Relaxed structures from a DFT study of S on Ge's site at the intrinsic stacking fault on (111) in Ge (Fd-3m)

They can include metastable forms, forms that only their symmetry keeps from distorting, and reference structures, such as a clean host or a free molecule. Many lattices were held, and may come from another functional. Learned potentials proposed many of the starting structures, and made any amorphous part.

A periodic cell with the fault and a point defect at one site (191 Ge and 1 S atoms), relaxed in r2SCAN:
192
Lattice="12.0491 -6.9566 0 0 13.9131 0 0 0 26.2725" pbc="T T T"
Ge 12.046 -6.954 2.444
Ge 6.021 -3.477 2.439
Ge 10.035 -3.474 2.44
Ge 4.013 0.002 2.444
Ge 8.03 0.002 2.439
Ge 12.045 0.003 2.439
Ge 2.004 3.48 2.445
Ge 6.022 3.48 2.44
Ge 10.038 3.48 2.44
Ge 4.014 6.959 2.44
Ge 8.028 6.958 2.44
Ge 2.006 10.436 2.441
Ge 8.029 -4.636 3.258
Ge 12.047 -4.636 3.263
Ge 2.005 -1.154 3.263
Ge 6.023 -1.158 3.258
Ge 10.038 -1.155 3.258
Ge 4.011 2.32 3.263
Ge 8.031 2.321 3.259
Ge 12.047 2.321 3.258
Ge 2.005 5.801 3.258
Ge 6.022 5.799 3.259
Ge 10.037 5.799 3.258
Ge 4.014 9.277 3.259
Ge 12.029 -4.625 5.726
Ge 6.023 -1.158 5.716
Ge 10.031 -1.152 5.717
Ge 4.023 2.329 5.726
Ge 8.031 2.323 5.718
Ge 12.043 2.318 5.717
Ge 2.003 5.805 5.717
Ge 6.023 5.803 5.718
Ge 10.032 5.798 5.716
Ge 4.012 9.274 5.718
Ge 8.022 9.28 5.717
Ge 2.003 12.742 5.727
Ge 4.019 -2.32 6.537
Ge 8.029 -2.317 6.541
Ge 12.043 -2.305 6.536
Ge 2.002 1.164 6.477
Ge 6.027 1.159 6.537
Ge 10.036 1.164 6.544
Ge 4.012 4.649 6.536
Ge 8.027 4.64 6.542
Ge 12.037 4.637 6.536
Ge 2.003 8.122 6.542
Ge 6.02 8.119 6.543
Ge 10.027 8.116 6.535
Ge 10.021 -5.785 8.989
Ge 8.019 -2.312 8.999
Ge 12.026 -2.306 8.99
S 1.995 1.165 8.988
Ge 6.03 1.171 8.991
Ge 10.037 1.163 9.003
Ge 4.026 4.646 8.99
Ge 8.035 4.645 8.999
Ge 12.045 4.625 8.989
Ge 2.003 8.11 9
Ge 6.02 8.119 9.002
Ge 4.011 11.579 8.991
Ge 6.02 -3.477 9.826
Ge 10.028 -3.472 9.823
Ge 8.026 0.003 9.823
Ge 12.044 0.005 9.826
Ge 6.026 3.484 9.824
Ge 10.037 3.482 9.825
Ge 1.999 3.585 9.849
Ge 4.01 6.957 9.823
Ge 8.028 6.959 9.825
Ge 2.003 10.43 9.823
Ge 4.097 -0.05 9.851
Ge 11.954 6.909 9.852
Ge 6.021 -3.475 12.295
Ge 10.034 -3.474 12.299
Ge 4.029 -0.007 12.299
Ge 8.028 0.003 12.295
Ge 12.048 0.001 12.296
Ge 2.005 3.496 12.298
Ge 6.026 3.483 12.299
Ge 10.041 3.481 12.296
Ge 4.013 6.955 12.295
Ge 8.033 6.96 12.296
Ge 12.032 6.95 12.299
Ge 2.006 10.433 12.298
Ge 10.034 -5.79 13.124
Ge 8.025 -2.315 13.122
Ge 12.04 -2.316 13.123
Ge 2.005 1.16 13.102
Ge 6.025 1.165 13.124
Ge 10.037 1.161 13.118
Ge 4.018 4.64 13.123
Ge 8.034 4.642 13.123
Ge 2.006 8.113 13.123
Ge 6.021 8.117 13.118
Ge -0.001 11.59 13.124
Ge 4.011 11.59 13.123
Ge 10.041 -5.795 15.601
Ge 4.015 -2.318 15.599
Ge 8.033 -2.318 15.598
Ge 2.008 1.16 15.587
Ge 6.024 1.161 15.6
Ge 10.041 1.161 15.595
Ge -0.001 4.637 15.599
Ge 4.016 4.636 15.599
Ge 8.033 4.638 15.599
Ge 2.009 8.117 15.599
Ge 6.024 8.116 15.595
Ge 0.002 11.596 15.6
Ge 6.026 -3.478 16.42
Ge 10.041 -3.477 16.423
Ge 0.003 0.003 16.419
Ge 4.015 0.002 16.418
Ge 8.034 0.002 16.42
Ge 2.008 3.476 16.419
Ge 6.025 3.479 16.423
Ge 10.042 3.479 16.421
Ge 0 6.959 16.42
Ge 4.017 6.957 16.42
Ge 8.033 6.957 16.421
Ge 2.009 10.436 16.423
Ge 6.025 -3.48 18.877
Ge 10.041 -3.479 18.88
Ge 0.001 -0.001 18.877
Ge 4.017 -0.001 18.876
Ge 8.034 0 18.878
Ge 2.009 3.477 18.877
Ge 6.026 3.478 18.88
Ge 10.042 3.477 18.878
Ge 0.001 6.956 18.878
Ge 4.018 6.956 18.878
Ge 8.034 6.956 18.879
Ge 2.009 10.434 18.88
Ge 8.034 -4.638 19.698
Ge 2.01 -1.159 19.696
Ge 6.026 -1.16 19.695
Ge 10.042 -1.159 19.698
Ge 0.002 2.318 19.696
Ge 4.017 2.318 19.696
Ge 8.035 2.319 19.697
Ge 2.01 5.796 19.695
Ge 6.026 5.797 19.698
Ge 10.043 5.797 19.696
Ge 0.001 9.274 19.698
Ge 4.018 9.274 19.697
Ge 8.033 -4.639 22.157
Ge 2.009 -1.16 22.156
Ge 6.026 -1.16 22.155
Ge 10.042 -1.16 22.157
Ge 0.001 2.318 22.156
Ge 4.017 2.318 22.156
Ge 8.034 2.318 22.157
Ge 2.009 5.797 22.155
Ge 6.025 5.797 22.157
Ge 10.042 5.797 22.155
Ge 0 9.274 22.157
Ge 4.018 9.275 22.157
Ge 10.043 -5.797 22.975
Ge 4.018 -2.318 22.975
Ge 8.034 -2.319 22.974
Ge 2.01 1.159 22.976
Ge 6.026 1.159 22.975
Ge 10.042 1.159 22.976
Ge 0.003 4.637 22.975
Ge 4.017 4.637 22.975
Ge 8.035 4.638 22.974
Ge 2.01 8.116 22.974
Ge 6.026 8.116 22.976
Ge 0.002 11.594 22.976
Ge 10.04 -5.796 25.435
Ge 4.015 -2.318 25.435
Ge 8.031 -2.318 25.432
Ge 2.007 1.16 25.436
Ge 6.024 1.16 25.435
Ge 10.04 1.16 25.435
Ge -0.001 4.638 25.435
Ge 4.016 4.638 25.435
Ge 8.033 4.639 25.433
Ge 2.008 8.116 25.433
Ge 6.024 8.116 25.435
Ge 0 11.594 25.435
Ge 6.024 -3.478 26.252
Ge 10.04 -3.477 26.253
Ge 0 0.001 26.255
Ge 4.016 0.001 26.255
Ge 8.033 0.001 26.253
Ge 2.008 3.479 26.256
Ge 6.025 3.479 26.253
Ge 10.04 3.479 26.254
Ge 0 6.957 26.253
Ge 4.016 6.957 26.253
Ge 8.032 6.957 26.253
Ge 2.008 10.435 26.253

A periodic cell with the fault and a point defect at one site (191 Ge and 1 S atoms), relaxed in r2SCAN:
192
Lattice="12.0491 -6.9566 0 0 13.9131 0 0 0 26.2725" pbc="T T T"
Ge 10.02 3.474 0.05
Ge 8.017 6.942 0.05
S 0.846 0.489 2.092
Ge 9.999 -3.529 2.426
Ge 4.109 0.012 2.429
Ge 8.06 -0.017 2.444
Ge 12.041 0.008 2.445
Ge 2.064 3.554 2.429
Ge 4.015 6.99 2.444
Ge 1.942 10.426 2.426
Ge 6.027 10.425 2.444
Ge 6.029 3.482 2.451
Ge 9.979 3.568 2.511
Ge 8.079 6.86 2.511
Ge 10.27 5.93 3.18
Ge 2.127 -1.163 3.257
Ge 6.077 -1.181 3.265
Ge 10.06 -1.194 3.264
Ge 4.027 2.326 3.261
Ge 8.032 2.301 3.266
Ge 11.97 2.33 3.257
Ge 0.055 2.424 3.257
Ge 6.008 5.807 3.266
Ge 2.015 5.854 3.265
Ge 8.002 9.203 3.257
Ge 3.995 9.31 3.264
Ge 9.96 5.751 5.626
Ge 12.015 -4.708 5.727
Ge 6.005 -1.172 5.722
Ge 10.016 -1.173 5.721
Ge 4.01 2.316 5.721
Ge 8.006 2.306 5.724
Ge 12.03 2.317 5.717
Ge 1.987 5.787 5.722
Ge 6 5.782 5.724
Ge 3.992 9.261 5.721
Ge 8.021 9.261 5.716
Ge 1.93 12.76 5.727
Ge 8.01 -2.337 6.541
Ge 12.024 -2.35 6.509
Ge 6.009 1.143 6.545
Ge 2.005 1.158 6.546
Ge 10.023 1.152 6.534
Ge 3.994 4.634 6.545
Ge 11.962 4.638 6.529
Ge 9.998 8.041 6.528
Ge 1.98 8.107 6.541
Ge 6.009 8.105 6.534
Ge 3.976 11.588 6.509
Ge 8.002 4.621 6.554
Ge 8.012 -2.33 8.997
Ge 12.027 -2.345 8.979
Ge 1.987 1.148 9.004
Ge 6.002 1.147 9.002
Ge 10.021 1.148 8.992
Ge 3.994 4.626 9.002
Ge 7.998 4.618 9.004
Ge 12.022 4.628 8.986
Ge 1.987 8.105 8.997
Ge 6.004 8.105 8.992
Ge 10.018 8.099 8.986
Ge 3.982 11.589 8.98
Ge 10.02 -3.496 9.813
Ge 3.997 -0.012 9.82
Ge 8.015 -0.01 9.818
Ge 12.029 -0.019 9.805
Ge 1.987 3.468 9.82
Ge 5.999 3.464 9.834
Ge 10.018 3.468 9.817
Ge 3.998 6.947 9.819
Ge 8.012 6.942 9.817
Ge 12.026 6.944 9.817
Ge 1.981 10.426 9.813
Ge 5.997 10.428 9.805
Ge 10.028 -3.486 12.291
Ge 4.002 -0.009 12.297
Ge 8.021 -0.006 12.295
Ge 12.036 -0.012 12.286
Ge 1.993 3.472 12.297
Ge 6.005 3.468 12.306
Ge 10.028 3.471 12.292
Ge 4.004 6.95 12.295
Ge 8.019 6.951 12.292
Ge 12.036 6.95 12.293
Ge 1.994 10.429 12.291
Ge 6.007 10.431 12.286
Ge 8.018 -2.327 13.115
Ge 12.034 -2.326 13.123
Ge 6.011 1.148 13.125
Ge 1.994 1.152 13.121
Ge 10.03 1.152 13.118
Ge 3.999 4.632 13.125
Ge 8.019 4.631 13.118
Ge 12.035 4.631 13.119
Ge 1.993 8.108 13.115
Ge 6.012 8.112 13.118
Ge 10.027 8.109 13.12
Ge 4.001 11.586 13.123
Ge 8.026 -2.322 15.593
Ge 12.042 -2.318 15.6
Ge 2.002 1.157 15.598
Ge 6.019 1.155 15.6
Ge 10.036 1.158 15.596
Ge 4.009 4.637 15.6
Ge 8.031 4.638 15.593
Ge 12.045 4.636 15.596
Ge 2.001 8.113 15.593
Ge 6.02 8.114 15.596
Ge 10.036 8.115 15.596
Ge 4.013 11.59 15.601
Ge 10.035 -3.478 16.419
Ge 4.011 -0.003 16.421
Ge 8.03 -0.002 16.419
Ge 12.045 0.003 16.425
Ge 2.002 3.477 16.422
Ge 6.025 3.479 16.411
Ge 10.039 3.478 16.42
Ge 4.012 6.957 16.419
Ge 8.03 6.957 16.42
Ge 12.045 6.955 16.42
Ge 2.004 10.432 16.419
Ge 6.024 10.431 16.425
Ge 6.031 -3.48 18.885
Ge 10.041 -3.474 18.877
Ge 0.001 0.002 18.877
Ge 4.018 0.001 18.879
Ge 8.036 0.002 18.877
Ge 2.009 3.481 18.879
Ge 6.035 3.486 18.865
Ge 10.045 3.482 18.879
Ge 0.001 6.964 18.885
Ge 4.019 6.96 18.876
Ge 8.037 6.96 18.879
Ge 2.011 10.435 18.877
Ge 8.044 -4.638 19.709
Ge 12.048 -4.635 19.696
Ge 2.009 -1.16 19.696
Ge 6.029 -1.157 19.695
Ge 10.044 -1.155 19.7
Ge 4.03 2.328 19.677
Ge 8.038 2.323 19.694
Ge 2.011 5.801 19.695
Ge 6.029 5.802 19.694
Ge 10.046 5.801 19.7
Ge 0.004 9.287 19.709
Ge 4.021 9.277 19.7
Ge 4.052 2.341 22.129
Ge 8.052 -4.637 22.175
Ge 2.018 -1.153 22.157
Ge 6.034 -1.154 22.154
Ge 10.048 -1.148 22.16
Ge 0.01 2.326 22.157
Ge 8.046 2.327 22.153
Ge 2.016 5.805 22.154
Ge 6.038 5.807 22.153
Ge 10.045 5.8 22.164
Ge 0.009 9.294 22.175
Ge 4.029 9.278 22.16
Ge 2.047 1.183 22.921
Ge 10.067 -5.805 23.007
Ge 4.026 -2.314 22.974
Ge 8.042 -2.312 22.978
Ge 6.043 1.166 22.97
Ge 10.051 1.172 22.985
Ge 0.008 4.646 22.973
Ge 8.039 4.642 22.984
Ge 4.03 4.652 22.97
Ge 2.018 8.123 22.978
Ge 6.039 8.121 22.985
Ge 0.005 11.622 23.007
Ge 4.032 -2.313 25.432
Ge 8.034 -2.312 25.435
Ge 2.081 1.203 25.367
Ge 6.049 1.17 25.429
Ge 10.048 1.175 25.444
Ge 0.012 4.65 25.432
Ge 8.044 4.646 25.443
Ge 4.037 4.655 25.43
Ge 2.014 8.115 25.435
Ge 6.041 8.116 25.444
Ge 12.037 4.615 25.49
Ge 10.015 8.118 25.49
Ge 10.048 -3.462 26.246
Ge 0.073 0.043 26.15
Ge 4.046 0.008 26.242
Ge 2.028 3.502 26.242
Ge 2.025 10.435 26.247
Ge 6.032 -3.479 26.259
Ge 8.048 0.002 26.258
Ge 6.036 3.486 26.261
Ge 0.002 6.965 26.259
Ge 4.025 6.971 26.258

A periodic cell with the fault and a point defect at one site (191 Ge and 1 S atoms), relaxed in r2SCAN:
192
Lattice="12.0491 -6.9566 0 0 13.9131 0 0 0 26.2725" pbc="T T T"
Ge 10.027 -3.477 2.433
Ge 4.022 0.009 2.434
Ge 8.034 -0.002 2.438
Ge 12.048 -0.011 2.441
Ge 2.021 3.476 2.434
Ge 6.032 3.481 2.44
Ge 10.046 3.463 2.432
Ge 4.017 6.956 2.438
Ge 8.025 6.966 2.432
S 12.047 6.951 2.444
Ge 2.004 10.418 2.432
Ge 6.016 10.436 2.441
Ge 8.026 -4.635 3.267
Ge 12.047 -4.557 3.294
Ge 6.021 -1.16 3.262
Ge 10.04 -1.163 3.264
Ge 4.023 2.321 3.267
Ge 8.035 2.318 3.262
Ge 2.007 5.792 3.262
Ge 6.026 5.797 3.262
Ge 9.967 5.752 3.295
Ge 0 9.265 3.266
Ge 4.015 9.273 3.264
Ge 2.077 12.708 3.293
Ge 8.028 -4.636 5.725
Ge 2.006 -1.159 5.737
Ge 6.021 -1.16 5.72
Ge 10.041 -1.164 5.721
Ge 0.001 2.315 5.737
Ge 4.023 2.321 5.725
Ge 8.036 2.319 5.72
Ge 2.008 5.792 5.72
Ge 6.028 5.798 5.72
Ge 10.045 5.798 5.738
Ge 0.001 9.268 5.725
Ge 4.014 9.276 5.721
Ge 10.036 -5.794 6.546
Ge 8.031 -2.317 6.543
Ge 2.016 1.162 6.544
Ge 6.029 1.159 6.543
Ge 10.041 1.156 6.543
Ge 0 4.639 6.545
Ge 4.019 4.64 6.542
Ge 8.032 4.636 6.544
Ge 2.011 8.111 6.542
Ge 6.022 8.115 6.543
Ge 0.001 11.586 6.545
Ge 4.019 11.591 6.545
Ge 8.03 -2.32 9.001
Ge 12.048 -2.318 9.006
Ge 2.009 1.158 9.002
Ge 6.025 1.159 9.001
Ge 10.041 1.157 9.001
Ge 4.017 4.636 9
Ge 8.03 4.635 9.005
Ge 2.007 8.113 9
Ge 6.023 8.116 9.001
Ge 10.039 8.115 9.004
Ge -0.001 11.592 9.003
Ge 4.017 11.591 9.006
Ge 6.027 -3.48 9.827
Ge 10.039 -3.479 9.824
Ge 0.001 -0.001 9.822
Ge 4.018 -0.001 9.822
Ge 8.033 -0.001 9.823
Ge 2.009 3.478 9.822
Ge 6.022 3.476 9.827
Ge 10.04 3.476 9.823
Ge 0.001 6.958 9.827
Ge 4.016 6.956 9.823
Ge 8.031 6.956 9.823
Ge 2.008 10.432 9.823
Ge 6.028 -3.48 12.3
Ge 10.04 -3.479 12.298
Ge 0.001 0 12.299
Ge 4.017 0.001 12.296
Ge 8.034 -0.001 12.299
Ge 2.011 3.477 12.296
Ge 6.023 3.477 12.301
Ge 10.043 3.477 12.297
Ge 0.001 6.959 12.3
Ge 4.017 6.957 12.299
Ge 8.034 6.957 12.297
Ge 2.008 10.433 12.298
Ge 10.041 -5.798 13.124
Ge 4.016 -2.319 13.119
Ge 8.034 -2.319 13.125
Ge 2.008 1.159 13.123
Ge 6.025 1.157 13.124
Ge 10.04 1.159 13.124
Ge 0.001 4.636 13.118
Ge 4.015 4.638 13.124
Ge 8.033 4.637 13.12
Ge 2.009 8.116 13.125
Ge 6.025 8.114 13.124
Ge 0 11.593 13.124
Ge 10.042 -5.798 15.599
Ge 4.016 -2.319 15.594
Ge 8.033 -2.319 15.599
Ge 2.008 1.159 15.599
Ge 6.025 1.159 15.599
Ge 10.041 1.159 15.599
Ge 0.001 4.636 15.594
Ge 4.017 4.637 15.599
Ge 8.035 4.638 15.595
Ge 2.009 8.115 15.599
Ge 6.025 8.115 15.599
Ge 0 11.594 15.599
Ge 6.024 -3.478 16.417
Ge 10.043 -3.478 16.419
Ge 0.001 -0.001 16.421
Ge 4.017 -0.001 16.42
Ge 8.034 0 16.42
Ge 2.009 3.478 16.42
Ge 6.027 3.479 16.417
Ge 10.042 3.478 16.42
Ge 0.001 6.954 16.416
Ge 4.018 6.956 16.42
Ge 8.034 6.956 16.42
Ge 2.01 10.435 16.42
Ge 10.04 -3.48 18.876
Ge 4.016 -0.001 18.877
Ge 8.032 -0.001 18.877
Ge 2.008 3.476 18.876
Ge 6.026 3.478 18.873
Ge 10.041 3.477 18.877
Ge -0.001 6.952 18.872
Ge 4.016 6.955 18.877
Ge 8.032 6.956 18.877
Ge 2.007 10.433 18.876
Ge 6.022 10.435 18.873
Ge -0.001 13.912 18.879
Ge 8.03 -4.638 19.69
Ge 2.009 -1.161 19.696
Ge 6.024 -1.16 19.693
Ge 10.041 -1.161 19.693
Ge 0 2.318 19.696
Ge 4.018 2.319 19.691
Ge 8.033 2.318 19.694
Ge 2.008 5.796 19.693
Ge 6.024 5.796 19.694
Ge 10.04 5.796 19.696
Ge 0 9.271 19.69
Ge 4.016 9.274 19.694
Ge 8.029 -4.637 22.148
Ge 4.019 2.318 22.149
Ge 0.001 9.269 22.148
Ge 6.025 -1.162 22.152
Ge 10.04 -1.161 22.152
Ge -0.001 2.317 22.156
Ge 8.032 2.316 22.153
Ge 2.008 5.796 22.152
Ge 6.023 5.795 22.153
Ge 10.04 5.795 22.155
Ge 4.016 9.273 22.152
Ge 2.008 12.752 22.156
Ge 8.033 -2.32 22.97
Ge 2.008 1.158 22.969
Ge 6.024 1.157 22.97
Ge 10.041 1.157 22.969
Ge 0 4.637 22.97
Ge 4.016 4.636 22.97
Ge 8.032 4.635 22.97
Ge 2.008 8.114 22.97
Ge 6.024 8.114 22.969
Ge 10.04 8.115 22.969
Ge 0 11.592 22.968
Ge 4.017 11.592 22.97
Ge 8.03 -2.319 25.429
Ge 2.018 1.163 25.43
Ge 6.027 1.158 25.43
Ge 10.04 1.154 25.428
Ge 0 4.64 25.429
Ge 4.018 4.637 25.43
Ge 8.028 4.633 25.428
Ge 2.008 8.11 25.429
Ge 6.021 8.115 25.429
Ge 10.028 8.122 25.43
Ge 0 11.577 25.429
Ge 4.02 11.59 25.429
Ge 10.042 -3.473 26.248
Ge 4.02 -0.005 26.248
Ge 2.007 3.482 26.248
Ge 10.035 3.474 26.247
Ge 8.028 6.951 26.247
Ge 12.047 6.953 26.169
Ge 2.014 10.43 26.247
Ge 8.033 -0.002 26.252
Ge 6.023 3.475 26.253
Ge -0.001 6.956 26.254
Ge 4.017 6.954 26.252
Ge 6.026 10.431 26.254

A periodic cell with the fault and a point defect at one site (191 Ge and 1 S atoms), relaxed in r2SCAN:
192
Lattice="12.0491 -6.9566 0 0 13.9131 0 0 0 26.2725" pbc="T T T"
Ge 6.027 -3.477 2.438
Ge 10.038 -3.478 2.443
Ge 4.024 0.003 2.446
Ge 8.036 -0.001 2.441
Ge 2.016 3.48 2.446
Ge 6.029 3.478 2.44
Ge 10.045 3.473 2.444
Ge 0.004 6.954 2.439
Ge 4.021 6.956 2.441
Ge 8.034 6.96 2.442
Ge 2.01 10.429 2.445
Ge 0.008 0 2.531
Ge 8.032 -4.636 3.263
Ge 2.027 -1.168 3.268
Ge 6.031 -1.16 3.263
Ge 10.045 -1.158 3.262
Ge 0.003 2.334 3.266
Ge 4.023 2.32 3.265
Ge 8.035 2.317 3.262
Ge 2.013 5.8 3.264
Ge 6.028 5.796 3.261
Ge 10.034 5.791 3.265
Ge 0.003 9.271 3.264
Ge 4.022 9.274 3.262
Ge 8.034 -4.637 5.722
Ge 2.014 -1.161 5.725
Ge 6.027 -1.161 5.723
Ge 10.044 -1.16 5.721
Ge 0.002 2.322 5.724
Ge 4.019 2.319 5.723
Ge 8.035 2.319 5.721
Ge 2.01 5.798 5.723
Ge 6.028 5.797 5.721
Ge 10.041 5.796 5.723
Ge 0.002 9.274 5.723
Ge 4.019 9.275 5.721
Ge 10.045 -5.797 6.534
Ge 4.023 -2.322 6.546
Ge 8.036 -2.318 6.539
Ge 2.01 1.159 6.536
Ge 6.028 1.159 6.538
Ge 10.043 1.159 6.539
Ge 0.002 4.643 6.546
Ge 4.02 4.639 6.538
Ge 8.032 4.635 6.545
Ge 2.012 8.116 6.539
Ge 6.026 8.116 6.538
Ge 0.003 11.596 6.535
Ge 10.042 -5.798 8.992
Ge 4.021 -2.322 9.002
Ge 8.034 -2.319 8.996
Ge 2.008 1.159 8.994
Ge 6.025 1.159 8.996
Ge 10.041 1.159 8.996
Ge 0 4.641 9.001
Ge 4.016 4.637 8.996
Ge 8.029 4.635 9
Ge 2.009 8.116 8.996
Ge 6.025 8.115 8.995
Ge 0 11.594 8.993
Ge 6.029 -3.48 9.822
Ge 10.042 -3.479 9.817
Ge 0.001 0 9.816
Ge 4.018 0 9.816
Ge 8.034 0 9.818
Ge 2.009 3.478 9.816
Ge 6.021 3.476 9.823
Ge 10.042 3.478 9.816
Ge 0.001 6.96 9.822
Ge 4.017 6.956 9.818
Ge 8.034 6.956 9.816
Ge 2.009 10.435 9.817
Ge 6.03 -3.48 12.294
Ge 10.042 -3.479 12.292
Ge 0.002 0 12.292
Ge 4.018 0.001 12.291
Ge 8.034 0 12.294
Ge 2.01 3.477 12.291
Ge 6.022 3.477 12.295
Ge 10.043 3.479 12.291
Ge 0.001 6.96 12.294
Ge 4.018 6.957 12.294
Ge 8.035 6.957 12.29
Ge 2.009 10.434 12.292
Ge 10.042 -5.798 13.118
Ge 4.018 -2.32 13.112
Ge 8.035 -2.319 13.119
Ge 2.009 1.158 13.117
Ge 6.025 1.158 13.119
Ge 10.041 1.161 13.119
Ge 0.001 4.638 13.112
Ge 4.015 4.637 13.12
Ge 8.033 4.637 13.113
Ge 2.009 8.116 13.12
Ge 6.026 8.114 13.119
Ge 0.001 11.593 13.118
Ge 10.042 -5.798 15.594
Ge 4.018 -2.319 15.587
Ge 8.035 -2.319 15.594
Ge 2.01 1.159 15.593
Ge 6.026 1.158 15.594
Ge 10.042 1.159 15.594
Ge 0.002 4.636 15.588
Ge 4.017 4.637 15.594
Ge 8.035 4.637 15.588
Ge 2.01 8.116 15.594
Ge 6.026 8.115 15.594
Ge 0.001 11.592 15.594
Ge 6.025 -3.477 16.41
Ge 10.044 -3.478 16.413
Ge 0.002 -0.001 16.413
Ge 4.019 -0.002 16.414
Ge 8.035 0 16.416
Ge 2.009 3.478 16.414
Ge 6.028 3.479 16.411
Ge 10.042 3.479 16.415
Ge 0.002 6.954 16.411
Ge 4.019 6.956 16.416
Ge 8.035 6.955 16.414
Ge 2.012 10.435 16.414
Ge 6.024 -3.478 18.866
Ge 10.041 -3.478 18.869
Ge 0.001 -0.001 18.871
Ge 4.019 -0.001 18.871
Ge 8.034 -0.002 18.872
Ge 2.01 3.478 18.871
Ge 6.027 3.477 18.868
Ge 10.041 3.475 18.871
Ge 0.001 6.953 18.867
Ge 4.018 6.955 18.872
Ge 8.032 6.955 18.87
Ge 2.01 10.432 18.87
Ge 8.031 -4.637 19.683
Ge 2.01 -1.161 19.686
Ge 6.026 -1.162 19.689
Ge 10.043 -1.159 19.69
Ge 0.001 2.319 19.686
Ge 4.019 2.318 19.686
Ge 8.033 2.317 19.69
Ge 2.009 5.797 19.69
Ge 6.026 5.795 19.69
Ge 10.041 5.795 19.686
Ge 0.002 9.272 19.684
Ge 4.02 9.275 19.689
Ge 8.031 -4.636 22.145
Ge 2.016 -1.165 22.147
Ge 6.029 -1.161 22.149
Ge 10.042 -1.157 22.15
Ge 0 2.326 22.146
Ge 4.019 2.318 22.149
Ge 2.011 5.799 22.15
Ge 6.023 5.795 22.15
Ge 10.035 5.792 22.147
Ge 0.003 9.272 22.147
Ge 4.02 9.271 22.149
Ge 8.032 2.314 22.15
Ge 10.045 -5.799 22.952
Ge 4.023 -2.323 22.968
Ge 8.038 -2.321 22.971
Ge 2.005 1.156 22.955
Ge 6.023 1.156 22.973
Ge 10.044 1.163 22.972
Ge 0.002 4.643 22.969
Ge 4.015 4.635 22.973
Ge 8.029 4.633 22.969
Ge 2.011 8.118 22.972
Ge 6.03 8.113 22.971
Ge 0.002 11.597 22.955
Ge 9.979 -5.757 25.395
Ge 4.025 -2.324 25.426
Ge 8.037 -2.319 25.428
Ge 2.079 1.2 25.4
Ge 6.025 1.157 25.431
Ge 10.045 1.162 25.431
Ge 0.002 4.645 25.427
Ge 4.017 4.636 25.43
Ge 8.029 4.633 25.427
Ge 2.012 8.117 25.429
Ge 6.03 8.114 25.43
Ge 0.004 11.514 25.399
Ge 6.036 -3.482 26.251
Ge 10.047 -3.468 26.257
S 0.01 0.001 26.25
Ge 4.025 -0.011 26.26
Ge 8.034 -0.002 26.254
Ge 2.006 3.49 26.26
Ge 6.02 3.473 26.253
Ge 10.032 3.477 26.258
Ge 8.032 6.947 26.256
Ge 0.004 6.965 26.253
Ge 4.018 6.955 26.254
Ge 2.023 10.432 26.259
